Relaxed surfaces of Zr9C2N4 (P-3c1)

Miller indices refer to the conventional cell with roughly a = 5.7 Å, c = 15.9 Å. A slab's termination, or an adsorbate's site, needn't be the most stable one. Unless it was free, the lattice is the bulk crystal's, which may come from another functional.

A (11-23) slab (20 C, 40 N and 90 Zr atoms, net moment 10.2 μB), relaxed in r2SCAN:
150
Lattice="9.8439 0 0 4.9219 17.9998 0 0 0 27.4456" pbc="T T F"
N 11.601 7.892 8.049
C 9.971 1.88 8.077
N 13.239 13.865 8.102
Zr 1.645 5.957 8.534
Zr 13.082 11.91 8.536
C 9.831 16.234 8.536
N 6.56 4.238 8.577
N 3.343 4.409 8.631
Zr 5.026 5.741 8.61
N 8.205 10.245 8.58
C 4.983 10.376 8.605
Zr 6.674 11.764 8.557
N 6.602 16.363 8.638
Zr 8.246 17.78 8.562
Zr 11.389 17.9 8.625
Zr 14.729 17.889 8.604
Zr 8.134 5.882 8.66
Zr 9.775 11.887 8.695
Zr 3.374 8.8 8.948
Zr 5.024 14.805 8.915
Zr 4.944 2.722 8.991
Zr 8.159 2.686 8.988
Zr 1.791 2.833 8.953
Zr 6.602 8.721 8.953
Zr 9.847 8.711 8.953
Zr 8.19 14.721 8.965
Zr 11.47 14.687 8.973
N 8.15 0.522 9.899
C 9.814 6.519 9.89
N 11.441 12.525 9.911
C 4.927 0.694 9.994
N 6.587 6.676 9.974
N 8.218 12.679 10
Zr 9.879 4.533 11.05
Zr 3.245 4.601 11.041
Zr 6.559 4.556 11.018
Zr 11.531 10.538 11.027
Zr 4.895 10.574 11.05
Zr 8.18 10.562 11.015
Zr 13.128 16.543 11.04
Zr 9.81 16.557 11.008
N 1.646 2.867 11.142
N 3.28 8.87 11.139
C 4.904 14.852 11.136
Zr 6.533 16.576 11.056
N 11.493 14.982 11.231
Zr 9.832 1.334 11.345
N 8.236 2.976 11.253
C 9.864 8.991 11.257
Zr 6.632 1.336 11.438
Zr 4.934 7.315 11.43
Zr 8.238 7.343 11.433
Zr 11.47 7.331 11.411
Zr 6.579 13.295 11.441
Zr 13.076 13.322 11.406
Zr 9.887 13.361 11.413
Zr 3.27 1.304 11.453
C 4.918 5.185 12.445
N 6.556 11.19 12.431
N 8.206 17.208 12.444
N 1.635 5.345 12.504
N 3.274 11.35 12.512
C 4.91 17.366 12.529
Zr 3.273 9.239 13.446
Zr 1.657 3.249 13.452
Zr 8.152 3.187 13.536
Zr 6.619 9.2 13.533
Zr 4.922 15.226 13.476
Zr 8.224 15.198 13.536
Zr 11.455 15.188 13.534
Zr 4.975 3.189 13.557
Zr 9.797 9.179 13.554
N 6.574 1.507 13.695
N 8.214 7.535 13.702
C 9.849 13.507 13.694
N 6.552 13.66 13.744
N 3.27 1.689 13.75
C 4.917 7.688 13.751
Zr 1.692 0.008 13.91
Zr 4.869 0.007 13.888
Zr 3.311 6.006 13.912
Zr 6.541 5.997 13.91
Zr 4.969 12.016 13.892
Zr 8.147 11.995 13.913
Zr 9.843 5.969 13.97
Zr 11.493 11.956 13.999
Zr 13.109 17.946 13.994
C 9.856 3.829 14.916
N 11.491 9.845 14.933
N 13.131 15.85 14.941
N 6.56 3.987 15.001
N 8.21 10.005 15.015
C 9.848 16.01 15.001
Zr 3.212 1.859 16.008
Zr 6.574 1.891 15.992
Zr 4.879 7.834 16.033
Zr 8.187 7.9 16.004
Zr 11.534 7.873 16.039
Zr 6.528 13.852 16.013
Zr 9.832 13.88 16.016
Zr 13.14 13.864 16.035
Zr 9.856 1.861 16.1
N 1.608 0.219 16.193
N 3.272 6.213 16.215
C 4.902 12.204 16.188
N 8.198 0.328 16.304
C 9.862 6.343 16.31
N 11.486 12.325 16.307
Zr 4.956 4.638 16.437
Zr 8.232 4.619 16.39
Zr 1.638 4.652 16.406
Zr 6.586 10.633 16.431
Zr 9.871 10.621 16.396
Zr 3.235 10.657 16.419
Zr 8.207 16.639 16.427
Zr 11.52 16.594 16.405
Zr 4.887 16.662 16.396
N 6.547 8.516 17.446
C 4.917 2.501 17.451
N 1.694 2.673 17.546
N 3.325 8.67 17.534
N 8.178 14.519 17.471
C 4.951 14.676 17.555
Zr 8.053 0.363 18.493
Zr 1.685 0.51 18.457
Zr 4.9 0.473 18.454
Zr 9.742 6.39 18.531
Zr 3.296 6.508 18.472
Zr 6.576 6.474 18.481
Zr 11.391 12.394 18.497
Zr 4.919 12.484 18.493
Zr 8.164 12.474 18.493
Zr 3.377 3.295 18.82
Zr 9.881 3.306 18.842
N 8.163 4.832 18.808
Zr 4.991 9.308 18.75
C 9.783 10.819 18.841
Zr 6.632 15.313 18.786
Zr 9.74 15.454 18.836
N 11.422 16.785 18.815
Zr 6.52 3.415 18.883
C 4.935 4.961 18.909
Zr 11.528 9.285 18.909
Zr 8.092 9.431 18.889
N 6.561 10.95 18.866
Zr 13.121 15.238 18.912
N 8.206 16.957 18.869
N 11.371 7.329 19.344
C 9.717 1.316 19.369
N 13.008 13.303 19.397

A (01-16) slab (20 C, 40 N and 90 Zr atoms, net moment 15.1 μB), relaxed in r2SCAN:
150
Lattice="5.6834 0 0 0 33.5176 0 0 0 26.462" pbc="T T F"
Zr 4.698 2.769 7.9
Zr 3.827 19.528 7.9
Zr 3.863 8.477 7.969
Zr 4.827 13.845 7.964
Zr 4.662 25.236 7.969
Zr 3.698 30.604 7.964
N 5.482 0.908 8.227
N 3.043 17.667 8.227
N 5.629 11.993 8.437
N 2.896 28.752 8.437
Zr 1.99 4.296 8.631
Zr 0.836 10.013 8.601
Zr 0.852 21.055 8.631
Zr 2.006 26.772 8.601
Zr 2.098 15.75 8.654
Zr 0.744 32.509 8.654
N 5.666 7.931 8.83
N 2.859 24.69 8.83
N 2.888 2.349 8.975
N 5.638 19.108 8.975
Zr 3.747 0.278 9.442
Zr 4.749 5.895 9.442
Zr 4.778 17.037 9.442
Zr 3.776 22.653 9.442
C 0.034 3.823 9.515
Zr 3.81 11.366 9.482
C 0.13 14.955 9.497
C 2.808 20.582 9.515
Zr 4.715 28.124 9.482
C 2.712 31.713 9.497
C 2.787 9.329 9.627
C 0.055 26.088 9.627
Zr 1.788 7.276 10.032
Zr 1.054 24.035 10.032
Zr 0.919 1.699 10.089
Zr 1.922 18.457 10.089
Zr 1.007 12.88 10.195
Zr 1.835 29.639 10.195
N 2.843 5.251 10.382
N 5.682 22.01 10.382
N 2.89 16.324 10.578
N 5.635 33.082 10.578
Zr 3.842 3.204 10.93
Zr 4.74 8.714 10.912
Zr 3.894 14.286 10.889
Zr 4.683 19.963 10.93
Zr 3.785 25.473 10.912
Zr 4.631 31.045 10.889
N 5.65 6.606 11.321
N 2.867 12.291 11.261
N 2.875 23.365 11.321
N 5.658 29.05 11.261
Zr 0.989 4.561 11.605
Zr 1.853 21.32 11.605
Zr 1.897 10.197 11.687
Zr 0.95 15.732 11.655
Zr 0.944 26.956 11.687
Zr 1.891 32.491 11.655
C 0.021 2.521 12.036
C 2.821 19.28 12.036
C 0.055 13.664 12.139
C 2.786 30.423 12.139
Zr 3.722 5.969 12.42
Zr 4.803 22.727 12.42
Zr 4.759 0.452 12.454
Zr 4.699 11.579 12.451
Zr 3.767 17.21 12.454
Zr 3.826 28.338 12.451
N 0.004 9.566 12.773
N 2.837 26.325 12.773
N 2.836 3.932 12.908
N 0.006 20.691 12.908
Zr 1.872 1.875 13.231
Zr 0.868 7.499 13.217
Zr 1.973 13.009 13.245
Zr 0.97 18.633 13.231
Zr 1.973 24.258 13.217
Zr 0.868 29.768 13.245
N 0.006 16.576 13.554
N 2.836 33.334 13.554
N 2.837 10.942 13.689
N 0.004 27.7 13.689
Zr 4.759 3.297 14.008
Zr 3.826 8.929 14.011
Zr 4.803 14.539 14.042
Zr 3.767 20.056 14.008
Zr 4.699 25.688 14.011
Zr 3.722 31.298 14.042
C 2.786 6.844 14.323
C 0.055 23.603 14.323
C 0.021 1.228 14.426
C 2.821 17.987 14.426
Zr 1.891 4.776 14.807
Zr 0.944 10.311 14.775
Zr 0.95 21.534 14.807
Zr 1.897 27.069 14.775
Zr 1.853 15.946 14.857
Zr 0.989 32.705 14.857
N 2.875 13.902 15.141
N 5.65 30.661 15.141
N 5.658 8.217 15.201
N 2.867 24.975 15.201
Zr 3.842 0.545 15.532
Zr 4.683 17.304 15.532
Zr 4.631 6.222 15.573
Zr 3.785 11.794 15.55
Zr 3.894 22.981 15.573
Zr 4.74 28.552 15.55
N 5.635 4.184 15.884
N 2.89 20.943 15.884
N 5.682 15.257 16.08
N 2.843 32.016 16.08
Zr 1.835 7.628 16.267
Zr 1.007 24.386 16.267
Zr 0.919 2.05 16.373
Zr 1.054 13.232 16.43
Zr 1.922 18.809 16.373
Zr 1.788 29.991 16.43
C 0.055 11.179 16.835
C 2.787 27.938 16.835
C 2.808 16.685 16.947
C 0.034 33.444 16.947
Zr 3.747 3.471 17.02
C 2.712 5.553 16.965
Zr 4.715 9.142 16.98
Zr 3.776 14.613 17.02
Zr 4.778 20.23 17.02
C 0.13 22.312 16.965
Zr 3.81 25.901 16.98
Zr 4.749 31.372 17.02
N 2.888 1.4 17.487
N 5.638 18.159 17.487
N 2.859 12.577 17.632
N 5.666 29.336 17.632
Zr 0.744 4.758 17.808
Zr 0.852 16.212 17.831
Zr 2.098 21.517 17.808
Zr 1.99 32.971 17.831
Zr 2.006 10.495 17.861
Zr 0.836 27.254 17.861
N 2.896 8.515 18.025
N 5.629 25.274 18.025
N 5.482 2.841 18.235
N 3.043 19.6 18.235
Zr 3.698 6.663 18.498
Zr 4.662 12.03 18.493
Zr 4.827 23.422 18.498
Zr 3.863 28.789 18.493
Zr 4.698 0.98 18.562
Zr 3.827 17.739 18.562

A (10-10) slab (12 C, 24 N and 54 Zr atoms, net moment 1.6 μB), relaxed in r2SCAN:
90
Lattice="5.6834 0 0 0 15.8529 0 0 0 28.2457" pbc="T T F"
Zr 4.224 1.442 7.497
Zr 1.459 9.369 7.497
Zr 4.082 6.59 7.571
Zr 1.602 14.517 7.571
Zr 1.906 3.832 7.701
N 0.143 7.741 7.686
Zr 3.777 11.759 7.701
N 5.541 15.668 7.686
N 0.111 2.705 7.859
N 5.573 10.632 7.859
C 2.896 5.4 9.025
C 2.787 13.326 9.025
Zr 1.072 1.191 9.147
C 2.95 2.504 9.089
Zr 4.611 9.117 9.147
C 2.733 10.431 9.089
Zr 4.762 4.021 9.234
Zr 0.921 11.947 9.234
Zr 0.984 6.591 9.296
Zr 4.699 14.518 9.296
Zr 1.982 3.953 10.823
Zr 3.872 6.604 10.834
Zr 3.702 11.879 10.823
Zr 1.811 14.53 10.834
N 5.677 0.072 10.862
Zr 3.804 1.31 10.902
N 0.062 5.207 10.867
N 0.006 7.999 10.862
Zr 1.879 9.236 10.902
N 5.621 13.134 10.867
Zr 1.009 1.339 12.446
Zr 0.959 6.587 12.434
Zr 4.674 9.265 12.446
Zr 4.724 14.514 12.434
N 2.858 2.712 12.477
Zr 4.777 3.964 12.498
N 2.859 7.839 12.493
N 2.825 10.639 12.477
Zr 0.907 11.89 12.498
N 2.825 15.765 12.493
Zr 3.748 1.333 14.076
C 0.01 2.545 14.124
Zr 1.866 3.963 14.123
C 0.01 5.382 14.122
Zr 1.936 9.26 14.076
C 5.673 10.471 14.124
Zr 3.817 11.89 14.123
C 5.673 13.308 14.122
Zr 3.748 6.593 14.17
Zr 1.936 14.52 14.17
Zr 4.777 3.963 15.748
Zr 0.907 11.889 15.748
N 2.859 0.087 15.753
Zr 0.959 1.339 15.812
N 2.858 5.214 15.769
Zr 1.009 6.588 15.799
N 2.825 8.014 15.753
Zr 4.724 9.266 15.812
N 2.825 13.141 15.769
Zr 4.674 14.514 15.799
Zr 3.804 6.617 17.344
Zr 1.879 14.543 17.344
Zr 3.872 1.323 17.412
N 0.062 2.719 17.379
Zr 1.982 3.974 17.423
N 5.677 7.854 17.384
Zr 1.811 9.249 17.412
N 5.621 10.646 17.379
Zr 3.702 11.9 17.423
N 0.006 15.781 17.384
Zr 0.984 1.335 18.95
Zr 4.762 3.906 19.011
Zr 4.699 9.262 18.95
Zr 0.921 11.832 19.011
Zr 1.072 6.735 19.098
Zr 4.611 14.662 19.098
C 2.896 2.527 19.22
C 2.95 5.422 19.157
C 2.787 10.453 19.22
C 2.733 13.349 19.157
N 0.111 5.221 20.387
N 5.573 13.148 20.387
Zr 1.906 4.094 20.545
Zr 3.777 12.021 20.545
N 0.143 0.185 20.56
N 5.541 8.112 20.56
Zr 4.082 1.336 20.675
Zr 4.224 6.484 20.749
Zr 1.602 9.263 20.675
Zr 1.459 14.411 20.749

A (10-16) slab (20 C, 40 N and 90 Zr atoms, net moment 17.5 μB), relaxed in r2SCAN:
150
Lattice="5.6834 0 0 0 33.5176 0 0 0 26.462" pbc="T T F"
Zr 3.598 2.884 7.891
Zr 4.788 8.553 7.912
Zr 4.927 19.643 7.891
Zr 3.737 25.312 7.912
Zr 3.87 14.016 7.969
Zr 4.655 30.775 7.969
N 2.904 4.75 8.244
N 5.621 21.509 8.244
N 5.604 10.396 8.388
N 2.921 27.155 8.388
Zr 2.103 6.761 8.649
Zr 0.775 12.44 8.592
Zr 0.739 23.52 8.649
Zr 2.066 29.199 8.592
Zr 0.865 1.235 8.727
Zr 1.977 17.994 8.727
N 2.98 8.864 8.867
N 5.545 25.623 8.867
N 5.636 14.507 8.959
N 2.889 31.266 8.959
Zr 4.777 16.586 9.444
Zr 3.748 33.345 9.444
Zr 4.711 5.395 9.454
C 0.097 7.407 9.471
Zr 3.778 10.982 9.452
C 2.769 13.008 9.526
Zr 3.814 22.154 9.454
C 2.745 24.166 9.471
Zr 4.747 27.741 9.452
C 0.072 29.767 9.526
C 2.785 1.914 9.64
C 0.057 18.673 9.64
Zr 1.089 9.495 10.088
Zr 1.882 15.101 10.092
Zr 1.753 26.253 10.088
Zr 0.96 31.86 10.092
Zr 1.914 4.015 10.153
Zr 0.928 20.773 10.153
N 5.661 0.398 10.446
N 2.864 17.157 10.446
N 2.899 6.118 10.582
N 5.626 22.877 10.582
Zr 4.77 2.506 10.915
Zr 3.885 8.141 10.886
Zr 4.652 13.666 10.937
Zr 3.756 19.265 10.915
Zr 4.64 24.899 10.886
Zr 3.873 30.424 10.937
N 5.676 4.556 11.228
N 2.849 21.315 11.228
N 2.871 10.207 11.365
N 5.654 26.966 11.365
Zr 0.927 6.645 11.637
Zr 1.885 12.287 11.627
Zr 1.915 23.404 11.637
Zr 0.957 29.046 11.627
Zr 1.837 1.07 11.676
Zr 1.005 17.829 11.676
C 0.069 8.744 12.01
C 2.773 25.503 12.01
C 2.816 14.342 12.111
C 0.026 31.1 12.111
Zr 3.774 16.448 12.409
Zr 4.751 33.207 12.409
Zr 3.847 5.258 12.459
Zr 4.775 10.794 12.475
Zr 4.678 22.017 12.459
Zr 3.75 27.553 12.475
N 0.016 12.848 12.782
N 2.826 29.607 12.782
N 0.002 1.747 12.908
N 2.84 18.506 12.908
Zr 0.902 3.835 13.218
Zr 1.911 9.373 13.231
Zr 0.902 14.91 13.244
Zr 1.94 20.593 13.218
Zr 0.931 26.131 13.231
Zr 1.94 31.669 13.244
N 2.84 0.239 13.554
N 0.002 16.998 13.554
N 0.016 5.897 13.68
N 2.826 22.656 13.68
Zr 4.775 7.951 13.987
Zr 3.847 13.487 14.003
Zr 3.75 24.71 13.987
Zr 4.678 30.246 14.003
Zr 3.774 2.297 14.053
Zr 4.751 19.055 14.053
C 2.816 4.403 14.351
C 0.026 21.162 14.351
C 0.069 10.001 14.452
C 2.773 26.759 14.452
Zr 1.005 0.916 14.786
Zr 1.885 6.458 14.835
Zr 0.927 12.1 14.825
Zr 1.837 17.675 14.786
Zr 0.957 23.217 14.835
Zr 1.915 28.858 14.825
N 2.871 8.538 15.097
N 5.654 25.297 15.097
N 5.676 14.189 15.234
N 2.849 30.948 15.234
Zr 4.652 5.079 15.525
Zr 4.77 16.239 15.547
Zr 3.873 21.838 15.525
Zr 3.756 32.997 15.547
Zr 3.885 10.604 15.576
Zr 4.64 27.363 15.576
N 2.899 12.627 15.88
N 5.626 29.386 15.88
N 2.864 1.588 16.016
N 5.661 18.347 16.016
Zr 1.914 14.73 16.309
Zr 0.928 31.489 16.309
Zr 1.882 3.644 16.37
Zr 1.089 9.25 16.374
Zr 0.96 20.403 16.37
Zr 1.753 26.009 16.374
C 0.057 0.072 16.822
C 2.785 16.831 16.822
C 2.769 5.737 16.936
C 0.072 22.496 16.936
Zr 4.777 2.159 17.018
Zr 3.778 7.763 17.01
C 0.097 11.338 16.991
Zr 4.711 13.35 17.008
Zr 3.748 18.918 17.018
Zr 4.747 24.522 17.01
C 2.745 28.096 16.991
Zr 3.814 30.108 17.008
N 5.636 4.238 17.503
N 2.889 20.996 17.503
N 2.98 9.881 17.595
N 5.545 26.64 17.595
Zr 1.977 0.751 17.735
Zr 0.865 17.51 17.735
Zr 2.103 11.984 17.813
Zr 0.739 28.743 17.813
Zr 0.775 6.305 17.87
Zr 2.066 23.064 17.87
N 5.604 8.349 18.074
N 2.921 25.108 18.074
N 2.904 13.995 18.218
N 5.621 30.754 18.218
Zr 3.87 4.729 18.493
Zr 4.788 10.192 18.55
Zr 4.655 21.488 18.493
Zr 3.737 26.951 18.55
Zr 3.598 15.861 18.571
Zr 4.927 32.62 18.571

A (01-12) slab (12 C, 24 N and 54 Zr atoms, net moment 5.7 μB), relaxed in r2SCAN:
90
Lattice="5.6834 0 0 0 18.6606 0 0 0 26.1022" pbc="T T F"
Zr 1.814 5.089 7.639
Zr 1.023 8.202 7.648
Zr 1.028 14.419 7.639
Zr 1.819 17.532 7.648
Zr 1.074 1.99 7.703
Zr 1.768 11.32 7.703
C 2.886 7.187 8.022
C 5.639 16.517 8.022
N 2.871 0.974 8.101
N 5.673 4.046 8.086
N 5.654 10.305 8.101
N 2.852 13.376 8.086
Zr 3.866 2.875 8.787
Zr 4.706 5.97 8.792
Zr 3.849 9.093 8.809
Zr 4.659 12.205 8.787
Zr 3.819 15.3 8.792
Zr 4.676 18.424 8.809
N 5.681 1.676 9.589
C 2.863 4.777 9.587
N 5.676 7.899 9.569
N 2.844 11.007 9.589
C 5.662 14.107 9.587
N 2.849 17.23 9.569
Zr 1.897 0.559 10.266
Zr 0.933 3.688 10.278
Zr 1.898 6.795 10.273
Zr 0.944 9.889 10.266
Zr 1.909 13.018 10.278
Zr 0.944 16.126 10.273
Zr 4.795 1.499 11.684
Zr 3.767 4.627 11.698
Zr 4.743 7.714 11.669
Zr 3.73 10.829 11.684
Zr 4.758 13.957 11.698
Zr 3.782 17.044 11.669
C 2.88 0.438 12.319
N 5.657 3.539 12.318
N 2.843 6.637 12.319
C 5.645 9.768 12.319
N 2.868 12.87 12.318
N 5.682 15.968 12.319
Zr 1.004 5.444 13.039
Zr 1.837 14.774 13.039
Zr 1.837 2.345 13.063
Zr 1.841 8.56 13.051
Zr 1.004 11.676 13.063
Zr 1 17.89 13.051
N 5.682 1.152 13.784
N 2.868 4.25 13.785
C 5.645 7.351 13.784
N 2.843 10.482 13.784
N 5.657 13.58 13.785
C 2.88 16.682 13.784
Zr 3.782 0.075 14.434
Zr 4.758 3.163 14.405
Zr 3.73 6.29 14.419
Zr 4.743 9.406 14.434
Zr 3.767 12.493 14.405
Zr 4.795 15.62 14.419
Zr 0.944 0.994 15.829
Zr 1.909 4.101 15.824
Zr 0.944 7.231 15.836
Zr 1.898 10.324 15.829
Zr 0.933 13.431 15.824
Zr 1.897 16.561 15.836
C 5.662 3.012 16.515
N 2.844 6.113 16.513
N 5.676 9.22 16.533
C 2.863 12.342 16.515
N 5.681 15.443 16.513
N 2.849 18.551 16.533
Zr 3.819 1.819 17.31
Zr 4.659 4.914 17.315
Zr 3.849 8.026 17.293
Zr 4.706 11.149 17.31
Zr 3.866 14.245 17.315
Zr 4.676 17.356 17.293
N 2.852 3.744 18.016
N 5.654 6.815 18.002
N 5.673 13.074 18.016
N 2.871 16.145 18.002
C 5.639 0.603 18.08
C 2.886 9.933 18.08
Zr 1.768 5.799 18.399
Zr 1.074 15.129 18.399
Zr 1.028 2.701 18.464
Zr 1.023 8.918 18.454
Zr 1.814 12.031 18.464
Zr 1.819 18.248 18.454

A (11-24) slab (20 C, 40 N and 90 Zr atoms, net moment 10.6 μB), relaxed in r2SCAN:
150
Lattice="9.8439 0 0 0 19.5069 0 0 0 27.1992" pbc="T T F"
C 0.115 4.041 8.044
C 4.868 0.258 8.068
N 1.599 0.415 8.208
Zr 3.294 1.835 8.277
Zr 6.424 1.945 8.339
Zr 9.763 1.997 8.308
Zr 3.198 18.267 8.427
Zr 0.047 18.419 8.426
Zr 6.501 18.177 8.488
N 6.55 6.367 8.78
N 1.759 10.123 8.766
N 3.345 6.535 8.856
Zr 8.137 4.746 9.004
Zr 4.928 4.788 9.006
Zr 1.78 4.927 8.978
Zr 5.028 7.856 8.991
Zr 1.665 8.126 8.978
Zr 8.122 8.015 9.069
N 6.55 16.111 9.178
N 3.278 16.288 9.281
N 8.217 12.42 9.563
C 4.976 12.603 9.623
N 8.115 2.484 9.656
Zr 9.832 10.808 9.727
Zr 6.592 10.896 9.732
Zr 3.363 10.989 9.716
Zr 6.67 14.04 9.707
C 4.901 2.643 9.76
Zr 3.297 14.208 9.772
Zr 9.781 13.983 9.951
C 9.805 8.505 10.357
N 6.58 8.674 10.435
Zr 4.855 0.414 10.582
Zr 8.203 0.411 10.601
Zr 1.61 0.45 10.63
Zr 4.957 16.711 10.638
Zr 8.166 16.688 10.59
C 9.839 18.261 10.56
Zr 1.629 16.695 10.667
N 6.552 18.383 10.661
Zr 9.834 3.152 11.184
N 1.642 4.701 11.153
Zr 6.559 6.388 11.235
N 1.634 14.493 11.218
Zr 3.264 3.106 11.316
Zr 6.61 3.135 11.284
N 8.235 4.784 11.277
Zr 0.028 6.375 11.262
Zr 3.242 6.433 11.265
N 8.205 14.586 11.359
N 3.273 10.706 11.888
Zr 1.622 9.125 11.97
Zr 4.914 9.106 11.963
Zr 8.231 9.137 11.985
C 0.02 10.802 12.035
Zr 1.682 12.38 12.039
Zr 8.171 12.383 12.028
N 3.278 0.914 12.085
Zr 4.883 12.411 12.059
C 9.814 1.066 12.171
C 4.921 6.85 12.713
N 1.638 6.998 12.799
Zr 0.053 15.073 12.874
Zr 3.211 15.065 12.882
C 4.922 16.575 12.924
Zr 0.003 18.34 12.889
Zr 3.305 18.292 12.947
Zr 6.528 18.281 12.924
Zr 6.605 15.021 12.958
N 1.629 16.722 12.955
Zr 1.659 4.796 13.492
Zr 1.687 1.546 13.62
Zr 4.874 1.534 13.603
N 6.577 3.041 13.553
N 3.267 3.219 13.647
Zr 4.97 4.726 13.596
Zr 8.157 4.714 13.579
N 6.531 12.834 13.557
N 3.313 12.933 13.642
Zr 8.185 1.464 13.707
N 8.215 9.045 14.244
Zr 3.239 10.745 14.241
Zr 9.841 7.426 14.31
Zr 3.316 7.486 14.275
Zr 6.539 7.475 14.252
C 4.922 9.192 14.275
Zr 6.633 10.701 14.318
Zr 9.79 10.694 14.325
N 8.206 18.769 14.4
C 4.923 18.917 14.486
C 0.03 5.194 15.028
N 6.566 5.346 15.114
Zr 4.961 13.356 15.14
Zr 1.673 13.384 15.171
Zr 8.162 13.387 15.16
C 9.824 14.964 15.164
Zr 1.613 16.63 15.214
Zr 8.221 16.641 15.229
Zr 4.929 16.661 15.236
N 6.571 15.061 15.311
N 1.639 11.181 15.84
N 1.609 1.476 15.922
Zr 3.234 3.125 15.916
Zr 6.579 3.154 15.884
Zr 6.602 19.334 15.935
Zr 9.816 19.392 15.938
N 8.202 1.559 16.046
Zr 0.009 3.108 16.015
N 8.21 11.274 15.982
Zr 3.285 19.379 15.964
N 3.292 7.384 16.538
Zr 8.215 9.072 16.533
Zr 1.641 5.849 16.598
Zr 4.989 5.846 16.617
Zr 8.234 5.81 16.569
C 0.005 7.506 16.639
Zr 1.678 9.079 16.609
Zr 4.887 9.056 16.561
N 3.263 17.093 16.764
C 0.039 17.261 16.842
Zr 0.063 11.784 17.248
C 4.943 3.617 17.439
Zr 6.547 11.558 17.427
N 1.729 3.776 17.543
Zr 3.174 11.727 17.493
Zr 6.48 14.778 17.483
Zr 3.252 14.871 17.467
Zr 0.012 14.959 17.472
C 4.868 13.164 17.576
N 1.627 13.347 17.636
N 6.566 9.479 17.919
N 3.294 9.655 18.022
Zr 1.722 17.752 18.13
Zr 8.064 1.333 18.221
Zr 1.707 1.514 18.196
Zr 4.916 1.472 18.194
Zr 8.179 17.641 18.222
Zr 4.816 17.91 18.208
N 6.499 19.231 18.344
N 8.085 15.644 18.433
N 3.293 19.4 18.419
Zr 3.342 7.59 18.711
Zr 9.797 7.348 18.774
Zr 6.646 7.5 18.772
Zr 0.081 4.263 18.891
Zr 3.42 4.315 18.86
Zr 6.55 4.425 18.923
N 8.245 5.845 18.991
C 4.976 6.002 19.131
C 9.729 2.219 19.155

A (10-14) slab (16 C, 32 N and 72 Zr atoms, net moment 5.2 μB), relaxed in r2SCAN:
120
Lattice="5.6834 0 0 0 25.2769 0 0 0 27.3644" pbc="T T F"
Zr 1.699 3.41 7.668
Zr 3.887 16.032 7.676
Zr 1.744 20.211 7.72
N 0.016 4.199 8.529
C 5.611 21.021 8.474
Zr 4.91 1.913 8.584
Zr 0.778 14.562 8.584
N 5.619 16.706 8.575
Zr 0.92 23.172 8.626
Zr 1.029 6.353 8.651
C 0.227 8.427 8.743
Zr 4.931 10.496 8.706
Zr 4.741 18.879 8.679
N 0.114 25.206 8.742
N 5.637 12.53 8.778
C 2.879 2.755 9.357
C 2.781 15.318 9.38
Zr 3.791 4.888 9.529
N 2.836 6.974 9.52
N 3.013 11.141 9.463
Zr 1.864 17.507 9.526
N 2.802 19.624 9.46
N 2.748 23.817 9.489
Zr 1.937 0.672 9.617
Zr 3.787 13.245 9.621
Zr 3.681 21.769 9.573
Zr 2.087 9.118 9.65
Zr 1.006 3.641 10.632
Zr 4.686 7.813 10.577
Zr 1.108 12.031 10.612
Zr 4.657 16.228 10.648
Zr 4.611 24.691 10.564
Zr 0.964 20.473 10.662
Zr 3.791 2.372 11.549
Zr 1.932 6.586 11.635
Zr 1.894 14.99 11.58
Zr 3.738 19.246 11.569
Zr 1.898 23.441 11.636
N 2.814 0.286 11.677
C 2.873 4.5 11.662
N 2.85 8.695 11.714
Zr 3.813 10.78 11.657
N 2.888 12.898 11.694
C 2.816 17.119 11.667
N 2.822 21.353 11.669
N 5.679 3.136 12.583
N 0.018 7.349 12.572
C 0.035 11.549 12.587
N 0.002 15.758 12.603
N 5.667 19.964 12.596
C 5.652 24.197 12.552
Zr 0.922 1.057 12.653
Zr 4.787 5.26 12.661
Zr 0.948 9.45 12.707
Zr 4.762 13.68 12.683
Zr 0.9 17.881 12.665
Zr 4.732 22.091 12.681
Zr 1.819 3.993 13.687
Zr 3.865 8.225 13.678
Zr 1.883 12.416 13.701
Zr 3.845 16.631 13.689
Zr 1.838 20.863 13.676
Zr 3.8 25.079 13.663
Zr 4.735 2.768 14.657
Zr 0.896 6.958 14.703
Zr 4.761 11.161 14.712
Zr 0.951 15.404 14.684
Zr 4.784 19.614 14.699
Zr 0.921 23.815 14.681
C 5.649 0.669 14.777
N 5.665 4.868 14.792
N 0.004 9.082 14.782
C 0.031 13.298 14.812
N 0.016 17.531 14.768
N 5.682 21.737 14.761
Zr 1.87 1.438 15.707
N 2.834 3.522 15.651
Zr 3.752 5.631 15.729
C 2.811 7.718 15.703
N 2.869 11.932 15.687
Zr 3.785 14.053 15.728
N 2.861 16.142 15.696
C 2.868 20.376 15.697
N 2.795 24.596 15.671
Zr 1.892 9.845 15.816
Zr 1.945 18.249 15.796
Zr 3.789 22.505 15.784
Zr 4.677 8.577 16.732
Zr 4.719 17.022 16.702
Zr 1.026 21.266 16.716
Zr 4.576 0.187 16.752
Zr 0.998 4.405 16.787
Zr 1.072 12.803 16.8
Zr 3.597 3.1 17.714
Zr 3.746 11.546 17.748
Zr 1.896 24.249 17.744
N 2.847 5.244 17.845
Zr 1.892 7.33 17.835
Zr 2.003 15.726 17.791
Zr 3.82 19.988 17.839
N 2.67 1.076 17.901
N 2.936 13.678 17.876
N 2.881 17.871 17.904
C 2.804 9.463 18.008
C 2.903 22.176 17.985
C 5.456 3.791 18.622
N 5.569 12.288 18.622
N 0.047 24.965 18.587
Zr 0.752 1.721 18.658
Zr 4.655 5.865 18.713
Zr 4.763 14.322 18.739
Zr 0.943 18.616 18.686
N 5.667 8.019 18.836
Zr 0.773 10.305 18.781
N 0.064 20.789 18.789
Zr 4.905 22.932 18.781
C 0.073 16.474 18.891
Zr 3.94 17.284 19.645
Zr 3.985 8.808 19.696
Zr 1.796 21.463 19.688
